Relaxed structures: Pm-3m MgPd(111) on I41/a SrMoO4(001)

5 cells of MgPd(111) on 3 of SrMoO4(001), with [1-21] along [110]; the film is strained by +2.9% and −0.9% in the plane and −0.4% along its normal. The learned potential PET-MAD placed the film on the substrate, for up to three pairs of terminations. DFT then relaxed up to 6 Å on each side of the interface, with the rest of the substrate held and the rest of the film rigid, and the same atoms of each slab alone.

The interface (35 Mg, 21 Mo, 84 O, 35 Pd and 21 Sr atoms), relaxed in r2SCAN+rVV10:
196
Lattice="5.3917 5.3917 0 -10.7834 5.3917 0 0 0 46.08" pbc="T T F"
O -0.838 1.185 6.581
O -4.559 4.214 6.579
O 0.833 4.214 6.579
O -6.23 6.576 6.581
O -0.838 6.576 6.581
O -4.559 9.606 6.579
Sr -2.7 2.696 7.548
Sr 2.691 2.696 7.548
Sr -2.7 8.088 7.548
Mo -0.003 0.002 7.568
Mo -5.395 5.394 7.568
Mo -0.003 5.394 7.568
O -6.684 4.542 8.488
O -1.292 4.542 8.488
O 4.1 4.542 8.488
O -9.496 6.241 8.489
O -4.104 6.241 8.489
O 1.288 6.241 8.489
O -1.272 1.903 9.507
O -4.122 3.488 9.508
O 1.27 3.488 9.508
O -6.663 7.295 9.507
O -1.272 7.295 9.507
O -4.122 8.88 9.508
Mo -0.001 2.695 10.466
Sr -8.09 5.392 10.474
Sr -2.698 5.392 10.474
Sr 2.694 5.392 10.474
Mo -5.393 8.087 10.466
Mo -0.001 8.087 10.466
O 0.76 1.437 11.454
O -6.153 3.954 11.453
O -0.762 3.954 11.453
O -4.631 6.829 11.454
O 0.76 6.829 11.454
O -6.153 9.346 11.453
O -1.934 1.424 12.475
O -3.457 3.968 12.475
O 1.934 3.968 12.475
O -7.326 6.816 12.475
O -1.934 6.816 12.475
O -3.457 9.359 12.475
Sr 0 0 13.455
Mo -2.696 2.696 13.455
Mo 2.696 2.696 13.455
Sr -5.392 5.392 13.455
Sr 0 5.392 13.455
Mo -2.696 8.088 13.455
O 1.424 1.935 14.435
O -6.816 3.457 14.435
O -1.424 3.457 14.435
O -3.968 7.326 14.435
O 1.424 7.326 14.435
O -6.816 8.849 14.435
O -1.424 0.761 15.448
O -3.968 4.63 15.448
O 1.424 4.63 15.448
O -6.816 6.153 15.448
O -1.424 6.153 15.448
O -3.968 10.022 15.448
Sr -5.392 2.696 16.429
Sr 0 2.696 16.429
Mo -8.087 5.392 16.429
Mo -2.696 5.392 16.429
Mo 2.696 5.392 16.429
Sr -5.392 8.088 16.429
O -7.326 4.12 17.409
O -1.935 4.12 17.409
O 3.457 4.12 17.409
O -8.849 6.663 17.409
O -3.457 6.663 17.409
O 1.934 6.663 17.409
O -0.761 1.272 18.422
O -4.63 4.12 18.422
O 0.761 4.12 18.422
O -6.153 6.663 18.422
O -0.761 6.663 18.422
O -4.63 9.512 18.422
Mo 0 0 19.402
Sr -2.696 2.696 19.402
Sr 2.696 2.696 19.402
Mo -5.392 5.392 19.402
Mo 0 5.392 19.402
Sr -2.696 8.088 19.402
O -6.663 4.63 20.382
O -1.272 4.63 20.382
O 4.12 4.63 20.382
O -9.512 6.153 20.382
O -4.12 6.153 20.382
O 1.272 6.153 20.382
O -1.239 1.906 21.358
O -4.138 3.461 21.425
O 1.241 3.462 21.37
O -6.629 7.32 21.443
O -1.244 7.321 21.407
O -4.136 8.852 21.42
Sr 2.684 5.369 22.325
Mo -0.003 2.681 22.358
Sr -8.067 5.387 22.382
Sr -2.704 5.401 22.37
Mo -5.375 8.088 22.434
Mo -0.002 8.087 22.415
O 0.841 1.457 23.345
O -0.813 3.938 23.329
O -6.146 3.998 23.378
O -4.61 6.796 23.407
O 0.87 6.876 23.391
O -6.254 9.304 23.397
O -1.809 1.35 24.186
O -1.739 6.903 24.235
O 1.855 4.052 24.311
O -3.656 9.287 24.25
O -3.393 4.066 24.478
O -7.358 6.708 24.505
Mo -2.623 2.601 25.174
Mo 2.667 2.763 25.248
Mo -2.715 8.074 25.199
Sr 0.041 0.053 25.259
Sr -0.067 5.35 25.284
Sr -5.372 5.356 25.348
O -1.302 3.143 26.249
O 1.547 7.142 26.19
O -6.845 8.976 26.246
O -7.192 3.783 26.307
O -3.595 6.954 26.319
O 1.373 2.175 26.354
Mg 0 2.713 27.859
Mg -7.417 4.623 28.127
Mg -3.1 6.047 28.081
Mg 1.217 7.07 28.135
Mg -6.414 9.092 28.172
Pd -0.58 5.246 29.014
Pd -1.659 0.881 29.121
Pd -4.858 4.168 29.105
Pd -8.152 7.264 29.148
Pd -3.886 8.443 29.221
Mg -2.366 3.438 29.82
Mg 1.887 4.466 29.8
Mg -9.984 5.538 29.817
Mg -5.665 6.595 29.845
Mg -1.277 7.701 29.88
Pd 0.12 2.678 30.675
Pd -7.446 4.808 30.784
Pd -3.11 5.934 30.77
Pd 1.238 7.008 30.779
Pd -6.385 9.124 30.791
Mg -1.675 0.868 31.704
Mg -4.917 4.104 31.707
Mg -0.592 5.173 31.672
Mg -8.183 7.325 31.708
Mg -3.861 8.404 31.749
Pd 1.899 4.456 32.549
Pd -2.407 3.382 32.554
Pd -9.977 5.522 32.561
Pd -5.664 6.595 32.573
Pd -1.331 7.682 32.575
Mg 0.084 2.636 33.472
Mg -7.465 4.793 33.472
Mg -3.151 5.871 33.472
Mg 1.162 6.949 33.472
Mg -6.386 9.106 33.472
Pd -4.949 4.074 34.375
Pd -0.635 5.152 34.375
Pd 3.678 6.231 34.375
Pd -8.184 7.309 34.375
Pd -3.87 8.387 34.375
Mg -2.451 3.338 35.287
Mg 1.862 4.417 35.287
Mg -9.999 5.495 35.287
Mg -5.686 6.574 35.287
Mg -1.373 7.652 35.287
Pd 0.053 2.609 36.144
Pd -7.495 4.765 36.144
Pd -3.182 5.844 36.144
Pd 1.132 6.922 36.144
Pd -6.417 9.079 36.144
Mg -4.993 4.035 37.022
Mg -0.679 5.114 37.022
Mg 3.634 6.192 37.022
Mg -8.228 7.27 37.022
Mg -3.914 8.348 37.022
Pd -2.491 3.302 38.016
Pd 1.822 4.381 38.016
Pd -10.039 5.459 38.016
Pd -5.726 6.537 38.016
Pd -1.413 7.616 38.016
Mg 0.02 2.58 38.899
Mg -7.529 4.737 38.899
Mg -3.215 5.815 38.899
Mg 1.098 6.894 38.899
Mg -6.45 9.05 38.899
Pd -5.039 3.992 39.513
Pd -0.726 5.07 39.513
Pd 3.587 6.148 39.513
Pd -8.274 7.227 39.513
Pd -3.961 8.305 39.513

The strained slab of Pm-3m MgPd(111) alone (35 Mg and 35 Pd atoms), relaxed in r2SCAN+rVV10:
70
Lattice="5.3917 5.3917 0 -10.7834 5.3917 0 0 0 25.6" pbc="T T F"
Mg 0.144 2.661 7.127
Mg -7.403 4.816 7.127
Mg -3.089 5.896 7.127
Mg 1.221 6.974 7.127
Mg -6.325 9.13 7.127
Pd -1.65 0.862 8.087
Pd -4.885 4.096 8.087
Pd -0.571 5.175 8.087
Pd -8.12 7.331 8.087
Pd -3.807 8.41 8.087
Mg -2.377 3.369 8.822
Mg 1.937 4.448 8.823
Mg -9.926 5.527 8.822
Mg -5.612 6.604 8.823
Mg -1.299 7.683 8.824
Pd 0.134 2.647 9.788
Pd -7.415 4.804 9.788
Pd -3.101 5.881 9.788
Pd 1.213 6.96 9.788
Pd -6.336 9.116 9.788
Mg -4.916 4.064 10.693
Mg -0.602 5.142 10.693
Mg 3.712 6.22 10.693
Mg -8.15 7.3 10.693
Mg -3.837 8.377 10.693
Pd -2.414 3.333 11.556
Pd 1.899 4.412 11.556
Pd -9.962 5.49 11.556
Pd -5.649 6.569 11.556
Pd -1.336 7.647 11.556
Mg 0.083 2.596 12.472
Mg -7.465 4.753 12.472
Mg -3.152 5.831 12.472
Mg 1.161 6.909 12.472
Mg -6.387 9.066 12.472
Pd -4.949 4.034 13.376
Pd -0.636 5.112 13.376
Pd 3.678 6.191 13.376
Pd -8.184 7.269 13.376
Pd -3.871 8.347 13.376
Mg -2.452 3.298 14.288
Mg 1.862 4.377 14.288
Mg -10 5.455 14.288
Mg -5.687 6.533 14.288
Mg -1.373 7.612 14.288
Pd 0.053 2.569 15.145
Pd -7.496 4.725 15.145
Pd -3.182 5.804 15.145
Pd 1.131 6.882 15.145
Pd -6.417 9.039 15.145
Mg -4.993 3.995 16.023
Mg -0.68 5.073 16.023
Mg 3.633 6.152 16.023
Mg -8.228 7.23 16.023
Mg -3.915 8.308 16.023
Pd -2.492 3.262 17.017
Pd 1.822 4.34 17.017
Pd -10.04 5.419 17.017
Pd -5.727 6.497 17.017
Pd -1.413 7.576 17.017
Mg 0.019 2.54 17.9
Mg -7.529 4.697 17.9
Mg -3.216 5.775 17.9
Mg 1.097 6.854 17.9
Mg -6.451 9.01 17.9
Pd -5.04 3.951 18.514
Pd -0.727 5.03 18.514
Pd 3.587 6.108 18.514
Pd -8.275 7.186 18.514
Pd -3.962 8.265 18.514

The interface (35 Mg, 21 Mo, 84 O, 35 Pd and 21 Sr atoms), relaxed in r2SCAN+rVV10:
196
Lattice="5.3917 5.3917 0 -10.7834 5.3917 0 0 0 46.08" pbc="T T F"
O -0.838 1.185 6.685
O -4.559 4.214 6.683
O 0.833 4.214 6.683
O -6.23 6.576 6.685
O -0.838 6.576 6.685
O -4.559 9.606 6.683
Mo -0.003 0.002 7.672
Sr -2.7 2.696 7.652
Sr 2.691 2.696 7.652
Mo -5.395 5.394 7.672
Mo -0.003 5.394 7.672
Sr -2.7 8.088 7.652
O -6.684 4.542 8.591
O -1.292 4.542 8.591
O 4.1 4.542 8.591
O -9.496 6.241 8.593
O -4.104 6.241 8.593
O 1.288 6.241 8.593
O -1.272 1.903 9.611
O -4.122 3.488 9.612
O 1.27 3.488 9.612
O -6.663 7.295 9.611
O -1.272 7.295 9.611
O -4.122 8.88 9.612
Mo -0.001 2.695 10.569
Sr -8.09 5.392 10.578
Sr -2.698 5.392 10.578
Sr 2.694 5.392 10.578
Mo -5.393 8.087 10.569
Mo -0.001 8.087 10.569
O 0.76 1.437 11.558
O -6.153 3.954 11.557
O -0.762 3.954 11.557
O -4.631 6.829 11.558
O 0.76 6.829 11.558
O -6.153 9.346 11.557
O -1.934 1.424 12.579
O -3.457 3.968 12.579
O 1.934 3.968 12.579
O -7.326 6.816 12.579
O -1.934 6.816 12.579
O -3.457 9.359 12.579
Sr 0 0 13.559
Mo -2.696 2.696 13.559
Mo 2.696 2.696 13.559
Sr -5.392 5.392 13.559
Sr 0 5.392 13.559
Mo -2.696 8.088 13.559
O 1.424 1.935 14.539
O -6.816 3.457 14.539
O -1.424 3.457 14.539
O -3.968 7.326 14.539
O 1.424 7.326 14.539
O -6.816 8.849 14.539
O -1.424 0.761 15.552
O -3.968 4.63 15.552
O 1.424 4.63 15.552
O -6.816 6.153 15.552
O -1.424 6.153 15.552
O -3.968 10.022 15.552
Sr -5.392 2.696 16.532
Sr 0 2.696 16.532
Mo -8.087 5.392 16.532
Mo -2.696 5.392 16.532
Mo 2.696 5.392 16.532
Sr -5.392 8.088 16.532
O -7.326 4.12 17.512
O -1.935 4.12 17.512
O 3.457 4.12 17.512
O -8.849 6.663 17.512
O -3.457 6.663 17.512
O 1.934 6.663 17.512
O -0.761 1.272 18.525
O -4.63 4.12 18.525
O 0.761 4.12 18.525
O -6.153 6.663 18.525
O -0.761 6.663 18.525
O -4.63 9.512 18.525
Mo 0 0 19.506
Sr -2.696 2.696 19.506
Sr 2.696 2.696 19.506
Mo -5.392 5.392 19.506
Mo 0 5.392 19.506
Sr -2.696 8.088 19.506
O -6.663 4.63 20.485
O -1.272 4.63 20.485
O 4.12 4.63 20.485
O -9.512 6.153 20.485
O -4.12 6.153 20.485
O 1.272 6.153 20.485
O -1.287 1.935 21.49
O -4.123 3.452 21.511
O 1.276 3.462 21.499
O -6.662 7.329 21.496
O -1.256 7.31 21.507
O -4.104 8.853 21.482
Mo -0.006 2.693 22.456
Sr -8.088 5.404 22.496
Sr -2.69 5.393 22.495
Sr 2.705 5.39 22.482
Mo -5.38 8.096 22.454
Mo 0.008 8.07 22.488
O 0.761 1.43 23.423
O -4.618 6.827 23.437
O -6.131 9.379 23.411
O -6.196 3.929 23.452
O -0.744 3.966 23.455
O 0.763 6.786 23.462
O -3.567 3.931 24.431
O -1.878 1.485 24.48
O -3.466 9.358 24.495
O 2.036 4.028 24.582
O -7.316 6.755 24.559
O -1.937 6.784 24.572
Sr -5.424 5.39 25.338
Sr -0.028 0.018 25.431
Mo -2.767 2.683 25.437
Sr 0.035 5.308 25.428
Mo -8.036 8.097 25.526
Mo -2.722 8.093 25.494
O 1.393 1.826 26.349
O -6.463 8.699 26.313
O 1.377 7.23 26.395
O -4.042 7.342 26.446
O -6.89 3.551 26.518
O -1.706 3.782 26.452
Pd -1.087 2.185 27.817
Pd 3.007 4.138 27.872
Pd -8.827 4.861 27.957
Pd -0.54 6.966 27.978
Pd -4.281 5.765 28.081
Mg -5.275 8.321 28.102
Mg 1.436 2.019 28.412
Mg -1.9 4.776 28.361
Mg 2.052 6.482 28.411
Mg -6.338 4.134 28.517
Pd 0.57 4.45 29.41
Pd 4.934 5.502 29.409
Pd -6.961 6.631 29.511
Pd -3.896 3.434 29.608
Pd -2.744 7.68 29.571
Mg -1.279 2.597 30.368
Mg 3.054 3.75 30.391
Mg -8.826 4.795 30.438
Mg -4.555 5.9 30.515
Mg -0.248 6.922 30.453
Pd 1.24 1.941 31.248
Pd -2.011 5.112 31.25
Pd -5.254 8.404 31.221
Pd -6.346 4.058 31.329
Pd 2.288 6.257 31.265
Mg 0.49 4.419 32.145
Mg 4.814 5.515 32.145
Mg -3.818 3.34 32.214
Mg -7.067 6.599 32.182
Mg -2.752 7.658 32.196
Pd -1.325 2.623 33.078
Pd 2.989 3.701 33.078
Pd -8.873 4.78 33.078
Pd -4.56 5.858 33.078
Pd -0.246 6.936 33.078
Mg 1.191 1.904 33.982
Mg -6.357 4.061 33.982
Mg -2.044 5.139 33.982
Mg 2.27 6.218 33.982
Mg -5.279 8.374 33.982
Pd -3.855 3.328 34.873
Pd 0.458 4.406 34.873
Pd 4.771 5.484 34.873
Pd -7.09 6.562 34.873
Pd -2.777 7.641 34.873
Mg -1.35 2.6 35.739
Mg 2.963 3.678 35.739
Mg -8.898 4.756 35.739
Mg -4.585 5.835 35.739
Mg -0.272 6.913 35.739
Pd 1.153 1.868 36.666
Pd -6.396 4.025 36.666
Pd -2.082 5.103 36.666
Pd 2.231 6.181 36.666
Pd -5.317 8.338 36.666
Mg -3.886 3.303 37.615
Mg 0.428 4.381 37.615
Mg 4.741 5.46 37.615
Mg -7.121 6.538 37.615
Mg -2.807 7.617 37.615
Pd -1.383 2.573 38.344
Pd 2.93 3.651 38.344
Pd -8.931 4.729 38.344
Pd -4.618 5.808 38.344
Pd -0.305 6.886 38.344
Mg 1.135 1.857 39.367
Mg -6.413 4.013 39.367
Mg -2.1 5.092 39.367
Mg 2.213 6.17 39.367
Mg -5.335 8.327 39.367

The strained slab of Pm-3m MgPd(111) alone (35 Mg and 35 Pd atoms), relaxed in r2SCAN+rVV10:
70
Lattice="5.3917 5.3917 0 -10.7834 5.3917 0 0 0 25.6" pbc="T T F"
Pd -1.213 2.7 7.088
Pd 3.102 3.776 7.088
Pd -8.761 4.857 7.088
Pd -4.447 5.933 7.088
Pd -0.132 7.013 7.088
Mg 1.264 1.946 7.66
Mg -6.284 4.103 7.659
Mg -1.969 5.182 7.66
Mg 2.344 6.258 7.66
Mg -5.204 8.415 7.66
Pd -3.773 3.377 8.586
Pd 0.54 4.455 8.586
Pd 4.853 5.533 8.587
Pd -7.009 6.612 8.586
Pd -2.695 7.69 8.587
Mg -1.283 2.636 9.57
Mg 3.031 3.714 9.57
Mg -8.83 4.793 9.57
Mg -4.518 5.871 9.57
Mg -0.204 6.949 9.57
Pd 1.219 1.904 10.45
Pd -6.329 4.061 10.45
Pd -2.016 5.139 10.449
Pd 2.298 6.217 10.45
Pd -5.251 8.374 10.45
Mg -3.821 3.33 11.3
Mg 0.492 4.409 11.3
Mg 4.806 5.487 11.3
Mg -7.056 6.565 11.3
Mg -2.743 7.643 11.3
Pd -1.326 2.593 12.225
Pd 2.987 3.671 12.225
Pd -8.875 4.749 12.225
Pd -4.561 5.828 12.225
Pd -0.248 6.906 12.225
Mg 1.19 1.874 13.129
Mg -6.358 4.03 13.129
Mg -2.045 5.109 13.129
Mg 2.268 6.187 13.129
Mg -5.28 8.344 13.129
Pd -3.857 3.297 14.02
Pd 0.457 4.375 14.02
Pd 4.77 5.454 14.02
Pd -7.092 6.532 14.02
Pd -2.778 7.61 14.02
Mg -1.351 2.569 14.887
Mg 2.962 3.648 14.887
Mg -8.9 4.726 14.887
Mg -4.586 5.804 14.887
Mg -0.273 6.883 14.887
Pd 1.151 1.838 15.813
Pd -6.397 3.994 15.813
Pd -2.084 5.073 15.813
Pd 2.23 6.151 15.813
Pd -5.319 8.308 15.813
Mg -3.887 3.273 16.762
Mg 0.426 4.351 16.762
Mg 4.74 5.429 16.762
Mg -7.122 6.508 16.762
Mg -2.809 7.586 16.762
Pd -1.384 2.542 17.492
Pd 2.929 3.621 17.492
Pd -8.933 4.699 17.492
Pd -4.619 5.777 17.492
Pd -0.306 6.856 17.492
Mg 1.134 1.826 18.515
Mg -6.415 3.983 18.515
Mg -2.101 5.061 18.515
Mg 2.212 6.14 18.515
Mg -5.336 8.296 18.515
